Relaxed structures from a DFT study of interstitial Cu at the perfect screw dislocation in Ge (Fd-3m)

They can include metastable forms and reference structures, such as a clean host or a free molecule. Learned potentials proposed many of the starting structures, and made any amorphous part.

The host after the guest has left (Ge576), relaxed in r2SCAN:
576
Lattice="21.2816 -19.7002 2.0054 20.7081 19.7002 -2.014 0 0 16.0607" pbc="T T T"
Ge 30.184 10.209 -0.925
Ge 13.866 6.896 -0.661
Ge 27.839 7.023 -0.714
Ge 13.87 9.354 -0.732
Ge 27.835 9.475 -0.729
Ge 16.188 10.192 -0.589
Ge 16.189 12.65 -0.57
Ge 25.479 13.596 -0.591
Ge 18.551 6.13 -0.482
Ge 25.526 6.187 -0.516
Ge 20.863 6.978 -0.46
Ge 20.852 9.437 -0.516
Ge 23.167 10.286 -0.547
Ge 23.16 12.747 -0.511
Ge 18.503 13.493 -0.488
Ge 25.57 3.729 -0.358
Ge 18.483 15.95 -0.373
Ge 23.251 2.884 -0.281
Ge 18.583 3.672 -0.332
Ge 20.786 16.814 -0.336
Ge 20.732 19.269 -0.098
Ge 16.45 0.37 -0.029
Ge 14.193 -0.484 0.05
Ge 5.841 0.473 0.071
Ge 36.269 3.608 0.226
Ge 30.101 0.559 0.342
Ge 25.759 -3.669 0.411
Ge 14.115 -2.949 0.376
Ge 5.718 2.92 0.351
Ge 34.087 2.584 0.543
Ge 28.078 -2.822 0.552
Ge 8.05 3.666 0.616
Ge 11.834 -3.883 0.673
Ge 8.046 6.145 0.722
Ge 11.822 -6.305 0.759
Ge 30.46 -6.982 0.86
Ge 10.358 9.413 1.003
Ge 31.37 9.371 1.044
Ge 9.477 -7.013 1.125
Ge 10.36 6.945 1.086
Ge 31.364 6.874 1.065
Ge 32.774 -6.187 1.208
Ge 12.695 10.184 1.229
Ge 32.782 -3.711 1.296
Ge 28.98 6.284 1.302
Ge 26.668 10.293 1.319
Ge 7.06 -2.768 1.442
Ge 12.755 2.791 1.402
Ge 29.041 3.871 1.427
Ge 15.05 6.099 1.398
Ge 17.361 9.391 1.439
Ge 24.343 9.47 1.443
Ge 26.668 12.761 1.362
Ge 15.017 13.454 1.433
Ge 35.158 -3.086 1.495
Ge 17.37 6.933 1.497
Ge 24.351 7.01 1.49
Ge 19.677 10.236 1.489
Ge 19.667 12.693 1.52
Ge 21.979 13.542 1.519
Ge 4.746 -3.637 1.56
Ge 15.072 3.637 1.553
Ge 22.038 6.16 1.555
Ge 21.95 15.999 1.646
Ge 35.094 -0.686 1.72
Ge 10.758 -0.571 1.67
Ge 19.757 2.846 1.708
Ge 26.746 2.91 1.661
Ge 22.06 3.7 1.693
Ge 37.359 0.335 1.884
Ge 26.652 0.445 1.941
Ge 17.543 -0.465 2.039
Ge 24.388 -0.405 2.011
Ge 2.302 0.435 1.962
Ge 12.975 0.363 1.963
Ge 19.844 0.392 1.989
Ge 6.976 -0.335 2.105
Ge 20.123 -16.853 2.172
Ge 22.403 -15.987 2.237
Ge 37.465 2.803 2.166
Ge 22.243 -3.707 2.305
Ge 17.595 -2.922 2.279
Ge 22.33 -13.531 2.41
Ge 19.956 -7.009 2.436
Ge 22.271 -6.164 2.446
Ge 15.287 -3.768 2.385
Ge 24.55 -2.852 2.352
Ge 4.553 3.738 2.368
Ge 17.656 -12.776 2.468
Ge 24.641 -12.688 2.494
Ge 17.648 -10.315 2.527
Ge 24.636 -10.228 2.534
Ge 19.966 -9.468 2.477
Ge 15.297 -6.227 2.526
Ge 15.339 -13.639 2.569
Ge 26.956 -6.928 2.615
Ge 10.624 -2.894 2.616
Ge 26.953 -9.385 2.677
Ge 29.308 -3.656 2.683
Ge 12.975 -9.511 2.752
Ge 12.981 -7.057 2.753
Ge 29.293 -6.131 2.804
Ge 9.205 3.004 2.752
Ge 9.107 0.595 3.039
Ge 30.092 0.629 2.984
Ge 34.032 2.575 3.117
Ge 32.477 6.132 3.142
Ge 30.153 10.294 3.06
Ge 33.979 -7.063 3.219
Ge 8.29 -6.12 3.179
Ge 11.55 6.107 3.166
Ge 8.311 -3.647 3.284
Ge 31.621 -2.896 3.321
Ge 11.556 3.636 3.312
Ge 13.863 9.39 3.292
Ge 27.828 9.494 3.314
Ge 13.873 6.924 3.363
Ge 27.819 7.036 3.358
Ge 16.191 10.199 3.431
Ge 25.48 13.579 3.407
Ge 30.035 3.017 3.489
Ge 18.547 6.12 3.53
Ge 25.505 6.2 3.503
Ge 20.861 6.968 3.549
Ge 20.853 9.427 3.495
Ge 23.168 10.274 3.464
Ge 16.184 12.655 3.453
Ge 23.163 12.734 3.499
Ge 18.496 13.505 3.532
Ge 36.293 -3.793 3.554
Ge 3.544 -2.838 3.624
Ge 16.266 2.809 3.62
Ge 25.512 3.74 3.627
Ge 38.597 -2.934 3.654
Ge 34.033 0.214 3.733
Ge 23.217 2.883 3.723
Ge 18.578 3.66 3.677
Ge 18.473 15.965 3.651
Ge 20.779 16.817 3.686
Ge 38.558 -0.476 3.861
Ge 27.974 -0.346 3.901
Ge 40.853 0.389 3.944
Ge 3.383 -0.394 3.964
Ge 21.007 -0.434 4.028
Ge 16.313 0.363 3.991
Ge 23.289 0.428 4.004
Ge 20.7 19.271 3.95
Ge 13.993 -0.496 4.099
Ge 5.64 0.459 4.054
Ge 36.106 3.584 4.085
Ge 32.245 3.837 4.112
Ge 23.534 -16.813 4.242
Ge 19.011 -16.033 4.217
Ge 31.784 -0.568 4.246
Ge 18.764 -3.745 4.303
Ge 21.071 -2.89 4.28
Ge 18.852 -13.581 4.437
Ge 21.16 -12.723 4.433
Ge 18.784 -6.205 4.437
Ge 25.748 -3.648 4.426
Ge 14.114 -2.944 4.388
Ge 5.717 2.921 4.373
Ge 25.81 -13.506 4.506
Ge 21.146 -10.264 4.484
Ge 23.463 -9.421 4.528
Ge 16.468 -7.048 4.52
Ge 23.455 -6.96 4.479
Ge 28.066 -2.785 4.546
Ge 16.462 -9.512 4.552
Ge 25.775 -6.115 4.577
Ge 11.779 -3.688 4.647
Ge 14.112 -12.823 4.652
Ge 28.13 -12.691 4.686
Ge 14.139 -10.356 4.705
Ge 28.129 -10.234 4.702
Ge 7.996 3.856 4.674
Ge 11.775 -6.166 4.758
Ge 8.003 6.275 4.754
Ge 30.463 -6.987 4.882
Ge 30.457 -9.45 4.957
Ge 10.364 9.425 5.019
Ge 9.454 -6.946 5.127
Ge 10.358 6.963 5.094
Ge 31.268 7.142 5.066
Ge 31.301 9.56 5.058
Ge 32.817 -6.296 5.208
Ge 32.819 -3.872 5.274
Ge 28.988 6.192 5.34
Ge 12.692 10.209 5.272
Ge 26.647 10.327 5.337
Ge 7.074 -2.815 5.42
Ge 12.771 2.753 5.45
Ge 15.052 6.082 5.411
Ge 26.651 12.781 5.385
Ge 15.006 13.496 5.437
Ge 35.091 -2.916 5.528
Ge 28.826 3.707 5.5
Ge 17.373 6.923 5.514
Ge 24.335 7.011 5.512
Ge 17.366 9.384 5.451
Ge 24.337 9.471 5.463
Ge 19.683 10.232 5.501
Ge 19.676 12.692 5.527
Ge 21.991 13.543 5.528
Ge 4.756 -3.661 5.558
Ge 15.087 3.615 5.572
Ge 22.026 6.164 5.572
Ge 9.079 0.547 5.68
Ge 19.752 2.847 5.723
Ge 26.561 2.913 5.695
Ge 22.053 3.706 5.712
Ge 21.966 16.003 5.653
Ge 35.178 -0.428 5.788
Ge 37.452 0.357 5.916
Ge 26.816 0.468 5.925
Ge 17.541 -0.464 6.004
Ge 6.861 -0.386 5.967
Ge 24.505 -0.404 6.021
Ge 2.292 0.431 6.032
Ge 19.824 0.393 5.977
Ge 12.86 0.319 6.129
Ge 20.078 -16.858 6.235
Ge 37.179 2.796 6.167
Ge 22.374 -16.001 6.281
Ge 22.245 -3.703 6.324
Ge 17.591 -2.918 6.284
Ge 22.331 -13.541 6.428
Ge 15.286 -3.763 6.401
Ge 24.556 -2.849 6.378
Ge 4.549 3.737 6.384
Ge 17.643 -12.789 6.474
Ge 24.644 -12.696 6.512
Ge 17.639 -10.322 6.535
Ge 19.959 -9.471 6.492
Ge 19.954 -7.01 6.454
Ge 15.3 -6.219 6.53
Ge 22.272 -6.163 6.463
Ge 15.323 -13.658 6.563
Ge 24.633 -10.237 6.551
Ge 26.951 -6.955 6.624
Ge 9.21 2.871 6.618
Ge 12.959 -9.484 6.737
Ge 26.959 -9.422 6.687
Ge 12.976 -7.027 6.715
Ge 29.269 -3.662 6.676
Ge 32.236 3.888 6.685
Ge 29.273 -6.134 6.816
Ge 10.628 -3.022 6.781
Ge 31.72 -0.587 6.887
Ge 32.442 6.294 6.999
Ge 10.729 -0.613 7.062
Ge 30.134 10.327 7.123
Ge 8.27 -6.114 7.212
Ge 31.616 -3.001 7.197
Ge 11.532 6.103 7.172
Ge 33.971 -7.031 7.281
Ge 8.274 -3.648 7.335
Ge 11.52 3.63 7.294
Ge 27.794 7.062 7.333
Ge 13.872 9.357 7.296
Ge 27.812 9.511 7.313
Ge 13.87 6.898 7.368
Ge 16.189 10.201 7.432
Ge 16.185 12.664 7.445
Ge 25.485 13.594 7.439
Ge 36.263 -3.737 7.54
Ge 30.068 2.966 7.482
Ge 18.557 6.124 7.549
Ge 25.493 6.203 7.523
Ge 20.858 9.434 7.515
Ge 23.173 10.283 7.485
Ge 23.167 12.744 7.519
Ge 18.502 13.501 7.537
Ge 3.571 -2.845 7.627
Ge 16.288 2.817 7.649
Ge 20.867 6.975 7.573
Ge 18.48 15.96 7.648
Ge 38.577 -2.913 7.675
Ge 33.848 0.369 7.749
Ge 18.593 3.669 7.701
Ge 25.461 3.747 7.699
Ge 20.786 16.816 7.687
Ge 23.181 2.884 7.762
Ge 38.523 -0.459 7.935
Ge 20.727 19.273 7.921
Ge 3.529 -0.396 7.982
Ge 20.981 -0.433 8.02
Ge 16.456 0.372 8.001
Ge 23.278 0.427 7.976
Ge 40.807 0.398 7.982
Ge 14.198 -0.479 8.08
Ge 27.862 -0.373 8.051
Ge 5.845 0.468 8.1
Ge 18.807 -16.034 8.227
Ge 23.526 -16.812 8.276
Ge 18.757 -3.736 8.315
Ge 21.063 -2.886 8.293
Ge 30.078 0.593 8.306
Ge 33.683 2.814 8.35
Ge 36.025 3.63 8.283
Ge 18.83 -13.58 8.447
Ge 21.147 -12.733 8.44
Ge 25.754 -3.666 8.444
Ge 14.119 -2.941 8.405
Ge 5.728 2.917 8.383
Ge 25.811 -13.506 8.532
Ge 21.137 -10.273 8.495
Ge 23.455 -9.429 8.541
Ge 16.464 -7.037 8.532
Ge 23.45 -6.969 8.495
Ge 18.78 -6.195 8.451
Ge 14.116 -12.783 8.638
Ge 16.466 -9.498 8.56
Ge 25.771 -6.13 8.589
Ge 28.071 -2.81 8.588
Ge 8.057 3.666 8.646
Ge 14.138 -10.312 8.705
Ge 28.126 -10.216 8.748
Ge 11.838 -3.871 8.704
Ge 28.124 -12.67 8.753
Ge 11.82 -6.289 8.792
Ge 8.049 6.145 8.752
Ge 30.461 -6.974 8.892
Ge 30.463 -9.442 8.974
Ge 10.36 9.414 9.032
Ge 10.363 6.947 9.115
Ge 31.304 7.063 9.067
Ge 31.334 9.503 9.07
Ge 9.454 -6.931 9.166
Ge 32.773 -6.163 9.237
Ge 32.766 -3.679 9.328
Ge 28.962 6.314 9.327
Ge 12.696 10.191 9.254
Ge 12.763 2.793 9.433
Ge 28.92 3.895 9.442
Ge 15.053 6.1 9.427
Ge 26.661 10.308 9.368
Ge 26.666 12.774 9.405
Ge 15.014 13.475 9.435
Ge 7.068 -2.775 9.473
Ge 17.374 6.931 9.523
Ge 24.344 7.017 9.539
Ge 17.365 9.389 9.457
Ge 24.34 9.476 9.486
Ge 19.68 10.235 9.516
Ge 19.67 12.693 9.541
Ge 21.983 13.541 9.545
Ge 4.753 -3.64 9.588
Ge 35.096 -2.915 9.555
Ge 15.08 3.638 9.584
Ge 22.034 6.163 9.597
Ge 10.763 -0.568 9.704
Ge 26.666 2.927 9.688
Ge 21.955 15.998 9.667
Ge 34.972 -0.454 9.805
Ge 19.752 2.848 9.757
Ge 22.049 3.703 9.756
Ge 37.301 0.372 9.943
Ge 24.38 -0.404 10.041
Ge 2.299 0.435 9.983
Ge 12.98 0.365 9.994
Ge 19.847 0.394 10.026
Ge 26.636 0.458 9.97
Ge 17.546 -0.462 10.072
Ge 6.983 -0.341 10.131
Ge 19.994 -16.845 10.217
Ge 22.317 -15.991 10.276
Ge 22.238 -3.707 10.336
Ge 17.598 -2.919 10.31
Ge 37.218 2.823 10.256
Ge 22.314 -13.534 10.441
Ge 15.291 -3.761 10.414
Ge 24.544 -2.851 10.383
Ge 4.546 3.736 10.384
Ge 17.645 -12.772 10.482
Ge 24.631 -12.693 10.525
Ge 17.641 -10.311 10.548
Ge 19.96 -9.469 10.504
Ge 19.953 -7.009 10.465
Ge 22.268 -6.165 10.476
Ge 15.321 -13.609 10.576
Ge 24.63 -10.232 10.565
Ge 26.955 -6.928 10.645
Ge 15.302 -6.217 10.554
Ge 26.948 -9.387 10.707
Ge 29.311 -3.656 10.718
Ge 10.627 -2.89 10.652
Ge 32.533 3.646 10.677
Ge 12.979 -9.495 10.78
Ge 12.988 -7.045 10.781
Ge 29.293 -6.131 10.836
Ge 9.213 3.004 10.779
Ge 32.537 6.114 10.921
Ge 30.101 0.603 10.964
Ge 9.11 0.596 11.069
Ge 30.164 10.29 11.136
Ge 33.979 -7.054 11.242
Ge 8.288 -6.103 11.243
Ge 11.552 6.107 11.195
Ge 8.312 -3.635 11.335
Ge 30.194 3.009 11.306
Ge 11.561 3.637 11.341
Ge 13.864 9.391 11.316
Ge 31.623 -2.887 11.368
Ge 13.873 6.926 11.39
Ge 27.831 7.04 11.397
Ge 27.832 9.498 11.357
Ge 16.193 10.195 11.443
Ge 25.476 13.583 11.447
Ge 36.288 -3.766 11.545
Ge 25.516 6.203 11.545
Ge 20.85 9.43 11.529
Ge 23.165 10.278 11.503
Ge 16.189 12.647 11.451
Ge 23.159 12.738 11.533
Ge 3.549 -2.84 11.65
Ge 18.545 6.123 11.564
Ge 20.859 6.971 11.587
Ge 18.499 13.503 11.551
Ge 38.597 -2.922 11.672
Ge 16.264 2.81 11.657
Ge 18.574 3.663 11.72
Ge 25.538 3.745 11.697
Ge 18.482 15.962 11.663
Ge 20.786 16.817 11.705
Ge 23.237 2.887 11.782
Ge 38.558 -0.463 11.883
Ge 27.979 -0.344 11.914
Ge 3.388 -0.395 11.984
Ge 16.315 0.364 12.024
Ge 23.297 0.431 12.042
Ge 33.973 0.368 11.976
Ge 40.856 0.394 11.961
Ge 20.716 19.271 11.963
Ge 13.996 -0.497 12.131
Ge 21.013 -0.429 12.064
Ge 5.646 0.453 12.078
Ge 23.522 -16.811 12.25
Ge 18.838 -16.032 12.273
Ge 18.767 -3.74 12.335
Ge 21.073 -2.885 12.313
Ge 31.76 -0.566 12.323
Ge 14.116 -2.945 12.42
Ge 5.724 2.917 12.388
Ge 36.075 3.637 12.366
Ge 18.823 -13.573 12.465
Ge 25.807 -13.508 12.534
Ge 21.143 -12.728 12.46
Ge 21.137 -10.267 12.513
Ge 16.475 -7.038 12.548
Ge 23.453 -6.962 12.509
Ge 18.79 -6.198 12.468
Ge 25.748 -3.648 12.454
Ge 16.476 -9.498 12.578
Ge 23.457 -9.424 12.557
Ge 25.774 -6.116 12.607
Ge 28.065 -2.783 12.571
Ge 33.761 2.786 12.61
Ge 14.158 -12.795 12.656
Ge 28.129 -12.693 12.714
Ge 14.16 -10.338 12.731
Ge 28.129 -10.236 12.73
Ge 11.782 -3.691 12.68
Ge 7.999 3.855 12.695
Ge 11.78 -6.169 12.794
Ge 8.002 6.274 12.782
Ge 30.467 -6.992 12.911
Ge 30.457 -9.453 12.986
Ge 31.372 6.916 13.036
Ge 10.363 9.42 13.048
Ge 10.357 6.96 13.123
Ge 31.363 9.396 13.059
Ge 9.461 -6.948 13.19
Ge 32.821 -6.302 13.239
Ge 32.836 -3.881 13.305
Ge 29.043 6.148 13.342
Ge 12.692 10.2 13.301
Ge 15.048 6.084 13.441
Ge 26.651 10.322 13.378
Ge 26.65 12.777 13.422
Ge 7.072 -2.815 13.464
Ge 12.766 2.752 13.482
Ge 29.086 3.671 13.475
Ge 17.367 6.929 13.543
Ge 17.359 9.391 13.479
Ge 24.339 9.471 13.5
Ge 19.677 10.235 13.531
Ge 15.031 13.431 13.455
Ge 4.752 -3.657 13.593
Ge 35.135 -2.982 13.56
Ge 15.078 3.616 13.604
Ge 22.033 6.165 13.608
Ge 24.345 7.01 13.551
Ge 19.67 12.695 13.556
Ge 21.985 13.547 13.56
Ge 9.076 0.546 13.71
Ge 26.743 2.915 13.697
Ge 21.96 16.007 13.684
Ge 35.243 -0.532 13.832
Ge 19.759 2.85 13.763
Ge 22.066 3.707 13.758
Ge 17.541 -0.465 14.037
Ge 6.858 -0.386 14.002
Ge 19.825 0.394 14.011
Ge 37.488 0.352 13.951
Ge 26.854 0.464 13.954
Ge 24.529 -0.395 14.053
Ge 2.304 0.432 14.051
Ge 20.073 -16.849 14.219
Ge 12.857 0.317 14.159
Ge 37.38 2.807 14.227
Ge 22.372 -15.996 14.279
Ge 17.59 -2.92 14.316
Ge 15.285 -3.77 14.434
Ge 22.252 -3.696 14.354
Ge 24.566 -2.843 14.408
Ge 4.562 3.737 14.395
Ge 22.327 -13.538 14.452
Ge 17.655 -12.763 14.508
Ge 24.642 -12.695 14.539
Ge 19.967 -9.461 14.524
Ge 19.961 -7.001 14.485
Ge 22.278 -6.156 14.494
Ge 15.337 -13.605 14.619
Ge 17.649 -10.303 14.57
Ge 24.633 -10.236 14.578
Ge 15.301 -6.228 14.562
Ge 9.203 2.87 14.647
Ge 26.959 -9.421 14.715
Ge 12.978 -7.046 14.747
Ge 26.954 -6.955 14.652
Ge 29.283 -3.662 14.701
Ge 12.978 -9.508 14.767
Ge 29.278 -6.135 14.843
Ge 10.626 -3.026 14.813
Ge 32.59 3.585 14.938
Ge 31.761 -0.595 14.982
Ge 32.548 6.07 15.001
Ge 10.726 -0.616 15.091
Ge 31.639 -3.014 15.231
Ge 11.528 6.102 15.203
Ge 33.976 -7.045 15.31
Ge 8.276 -6.129 15.265
Ge 11.512 3.628 15.324
Ge 8.274 -3.656 15.381
Ge 36.317 -3.831 15.543
Ge 30.245 2.89 15.531
Ge 38.604 -2.939 15.697
Ge 3.564 -2.841 15.66
Ge 16.28 2.816 15.678
Ge 33.981 0.229 15.797
Ge 38.574 -0.486 15.949
Ge 3.525 -0.392 16.013
Ge 20.99 -0.43 16.05
Ge 23.294 0.427 16.004
Ge 40.849 0.389 16.004
Ge 27.884 -0.389 16.086
Ge 23.546 -16.81 16.273
Ge 18.947 -16.022 16.265
Ge 18.76 -3.735 16.346
Ge 21.068 -2.884 16.323
Ge 18.845 -13.57 16.481
Ge 21.158 -12.723 16.474
Ge 21.145 -10.266 16.528
Ge 23.455 -6.966 16.525
Ge 18.782 -6.195 16.483
Ge 25.813 -13.506 16.557
Ge 16.473 -9.5 16.6
Ge 23.462 -9.424 16.571
Ge 16.466 -7.04 16.567
Ge 25.775 -6.13 16.619
Ge 14.153 -12.789 16.69
Ge 28.124 -12.671 16.781
Ge 14.146 -10.32 16.752
Ge 28.125 -10.219 16.777
Ge 30.461 -9.448 17.003
